Relaxed structures: Fm-3m Cu(100) on P21/c Pd7Se2(001)

5 cells of Cu(100) on 1 of Pd7Se2(001), with [031] along [010]; the film is strained by −1.4% and −5.0% in the plane and +3.9% along its normal. The learned potential PET-MAD placed the film on the substrate, for up to three pairs of terminations. DFT then relaxed up to 6 Å on each side of the interface, with the rest of the substrate held and the rest of the film rigid, and the same atoms of each slab alone.

The interface (35 Cu, 21 Pd and 6 Se atoms), relaxed in r2SCAN+rVV10:
62
Lattice="5.3641 0 0 0 5.5676 0 0 0 40.32" pbc="T T F"
Se 4.343 0.734 7.207
Pd 0.04 2.848 7.924
Pd 2.725 2.048 8.403
Pd 0.826 0.006 8.585
Pd 3.553 4.781 9.069
Se 1.523 3.588 9.894
Pd 4.818 1.934 10.357
Pd 2.137 0.941 10.853
Pd 5.297 4.821 11.36
Pd 2.966 3.422 11.955
Se 3.905 0.992 12.544
Pd 0.531 2.441 12.803
Pd 1.84 5.489 13.355
Pd 4.522 4.734 14.156
Pd 3.213 2.215 14.708
Se 1.223 3.664 14.968
Pd 0.39 1.28 15.412
Pd 2.718 5.295 16.061
Pd 4.882 3.596 16.799
Se 4.145 1.233 17.368
Pd 2.109 2.616 17.397
Pd 0.858 0.134 17.953
Pd 3.351 4.857 18.773
Se 1.345 3.693 19.525
Pd 2.199 1.41 20.19
Pd 4.524 2.706 20.189
Pd 5.244 0.047 20.433
Cu 3.733 0.829 22.236
Cu 0.559 1.888 22.216
Cu 2.697 3.037 22.156
Cu 1.655 5.239 22.206
Cu 4.817 4.102 22.332
Cu 0.008 0.227 24.061
Cu 2.147 1.354 24.067
Cu 4.297 2.452 24.082
Cu 1.1 3.563 24.058
Cu 3.211 4.692 24.077
Cu 3.759 0.785 25.921
Cu 0.542 1.897 25.923
Cu 2.687 3.013 25.932
Cu 4.838 4.125 25.921
Cu 1.611 5.241 25.928
Cu 0.005 0.228 27.778
Cu 2.151 1.342 27.778
Cu 4.296 2.455 27.778
Cu 1.078 3.569 27.778
Cu 3.224 4.682 27.778
Cu 3.76 0.786 29.607
Cu 0.541 1.9 29.607
Cu 2.687 3.013 29.607
Cu 4.833 4.127 29.607
Cu 1.614 5.24 29.607
Cu 0.003 0.227 31.448
Cu 2.149 1.34 31.448
Cu 4.295 2.454 31.448
Cu 1.076 3.567 31.448
Cu 3.222 4.681 31.448
Cu 3.758 0.783 33.242
Cu 0.539 1.897 33.242
Cu 2.685 3.011 33.242
Cu 4.831 4.124 33.242
Cu 1.612 5.238 33.242

The slab of P21/c Pd7Se2(001) alone (21 Pd and 6 Se atoms), relaxed in r2SCAN+rVV10:
27
Lattice="5.3641 0 0 0 5.5676 0 0 0 26.88" pbc="T T F"
Se 4.343 0.734 6.74
Pd 0.04 2.848 7.457
Pd 2.725 2.048 7.936
Pd 0.826 0.006 8.117
Pd 3.553 4.781 8.602
Se 1.523 3.588 9.427
Pd 4.818 1.934 9.89
Pd 2.137 0.941 10.386
Pd 5.297 4.821 10.892
Pd 2.966 3.422 11.487
Se 3.905 0.992 12.076
Pd 0.531 2.441 12.336
Pd 1.84 5.489 12.888
Pd 4.522 4.734 13.689
Pd 3.213 2.215 14.241
Se 1.223 3.664 14.501
Pd 0.36 1.263 14.951
Pd 2.726 5.394 15.65
Pd 4.714 3.553 16.231
Pd 2.003 2.74 16.749
Se 4.018 1.253 17.288
Pd 0.752 0.017 17.41
Pd 3.192 4.601 18.474
Pd 5.316 2.77 18.84
Pd 2.543 1.718 19.248
Pd 0.033 0.128 19.917
Se 1.623 3.908 20.163

The strained slab of Fm-3m Cu(100) alone (35 Cu atoms), relaxed in r2SCAN+rVV10:
35
Lattice="5.3641 0 0 0 5.5676 0 0 0 24" pbc="T T F"
Cu 3.743 0.761 6.485
Cu 0.524 1.874 6.484
Cu 2.67 2.988 6.485
Cu 4.816 4.102 6.485
Cu 1.597 5.215 6.485
Cu 5.352 0.204 8.294
Cu 2.134 1.317 8.294
Cu 4.279 2.431 8.294
Cu 1.061 3.544 8.294
Cu 3.207 4.658 8.294
Cu 3.743 0.76 10.148
Cu 0.525 1.874 10.149
Cu 2.67 2.987 10.149
Cu 4.816 4.101 10.149
Cu 1.597 5.215 10.149
Cu 5.353 0.204 12.002
Cu 2.135 1.317 12.002
Cu 4.28 2.431 12.002
Cu 1.062 3.544 12.002
Cu 3.207 4.658 12.002
Cu 3.744 0.762 13.83
Cu 0.525 1.875 13.83
Cu 2.671 2.989 13.83
Cu 4.816 4.102 13.83
Cu 1.598 5.216 13.83
Cu 5.351 0.202 15.671
Cu 2.133 1.316 15.671
Cu 4.278 2.429 15.671
Cu 1.06 3.543 15.671
Cu 3.206 4.656 15.671
Cu 3.741 0.759 17.466
Cu 0.523 1.873 17.466
Cu 2.669 2.986 17.466
Cu 4.814 4.1 17.466
Cu 1.596 5.213 17.466

The interface (35 Cu, 21 Pd and 6 Se atoms), relaxed in r2SCAN+rVV10:
62
Lattice="5.3641 0 0 0 5.5676 0 0 0 40.32" pbc="T T F"
Se 4.438 0.881 7.364
Pd 2.882 4.628 7.586
Pd 5.252 3.014 8.317
Pd 2.645 1.944 8.67
Pd 0.594 0.015 9.051
Pd 3.463 4.618 10.095
Se 1.393 3.397 10.304
Pd 4.702 1.877 10.759
Pd 2.043 1.083 11.287
Pd 0.065 4.825 11.88
Pd 3.115 3.37 12.568
Se 3.905 0.992 13.017
Pd 0.531 2.441 13.277
Pd 1.84 5.489 13.829
Pd 4.522 4.734 14.63
Pd 3.213 2.215 15.181
Se 1.218 3.665 15.451
Pd 0.373 1.268 15.902
Pd 2.714 5.324 16.578
Pd 4.769 3.609 17.322
Pd 2.048 2.775 17.725
Se 4.116 1.266 17.862
Pd 0.864 0.106 18.465
Se 1.767 3.964 19.947
Pd 4.128 4.73 19.922
Pd 5.316 2.273 20.008
Pd 2.722 1.468 20.082
Cu 4.569 0.763 21.996
Cu 3.533 2.998 22.012
Cu 0.28 4.118 22.008
Cu 2.437 5.249 22.013
Cu 1.333 1.866 22.147
Cu 0.81 0.195 23.881
Cu 2.97 1.322 23.877
Cu 5.099 2.446 23.892
Cu 1.896 3.564 23.879
Cu 4.038 4.663 23.862
Cu 4.57 0.765 25.73
Cu 1.352 1.88 25.73
Cu 3.494 2.995 25.736
Cu 0.277 4.107 25.742
Cu 2.427 5.222 25.735
Cu 0.814 0.21 27.587
Cu 2.96 1.323 27.587
Cu 5.106 2.437 27.587
Cu 1.887 3.55 27.587
Cu 4.033 4.664 27.587
Cu 4.569 0.768 29.415
Cu 1.351 1.881 29.415
Cu 3.496 2.995 29.415
Cu 0.278 4.108 29.415
Cu 2.423 5.222 29.415
Cu 0.813 0.208 31.256
Cu 2.958 1.322 31.256
Cu 5.104 2.435 31.256
Cu 1.885 3.549 31.256
Cu 4.031 4.662 31.256
Cu 4.567 0.765 33.051
Cu 1.349 1.879 33.051
Cu 3.494 2.992 33.051
Cu 0.276 4.106 33.051
Cu 2.421 5.219 33.051

The slab of P21/c Pd7Se2(001) alone (21 Pd and 6 Se atoms), relaxed in r2SCAN+rVV10:
27
Lattice="5.3641 0 0 0 5.5676 0 0 0 26.88" pbc="T T F"
Se 4.438 0.881 6.736
Pd 2.882 4.628 6.958
Pd 5.252 3.014 7.689
Pd 2.645 1.944 8.042
Pd 0.594 0.015 8.423
Pd 3.463 4.618 9.467
Se 1.393 3.397 9.675
Pd 4.702 1.877 10.131
Pd 2.043 1.083 10.659
Pd 0.065 4.825 11.252
Pd 3.115 3.37 11.939
Se 3.905 0.992 12.389
Pd 0.531 2.441 12.648
Pd 1.84 5.489 13.2
Pd 4.522 4.734 14.001
Pd 3.213 2.215 14.553
Se 1.273 3.658 14.8
Pd 0.252 1.162 15.544
Pd 2.651 5.372 15.995
Pd 4.894 3.74 16.486
Pd 2.184 2.696 17.018
Se 4.128 1.097 17.54
Pd 0.905 5.496 18.214
Pd 3.51 4.621 18.758
Pd 0.052 2.631 18.924
Pd 2.694 1.844 19.514
Se 1.593 4.031 20.111
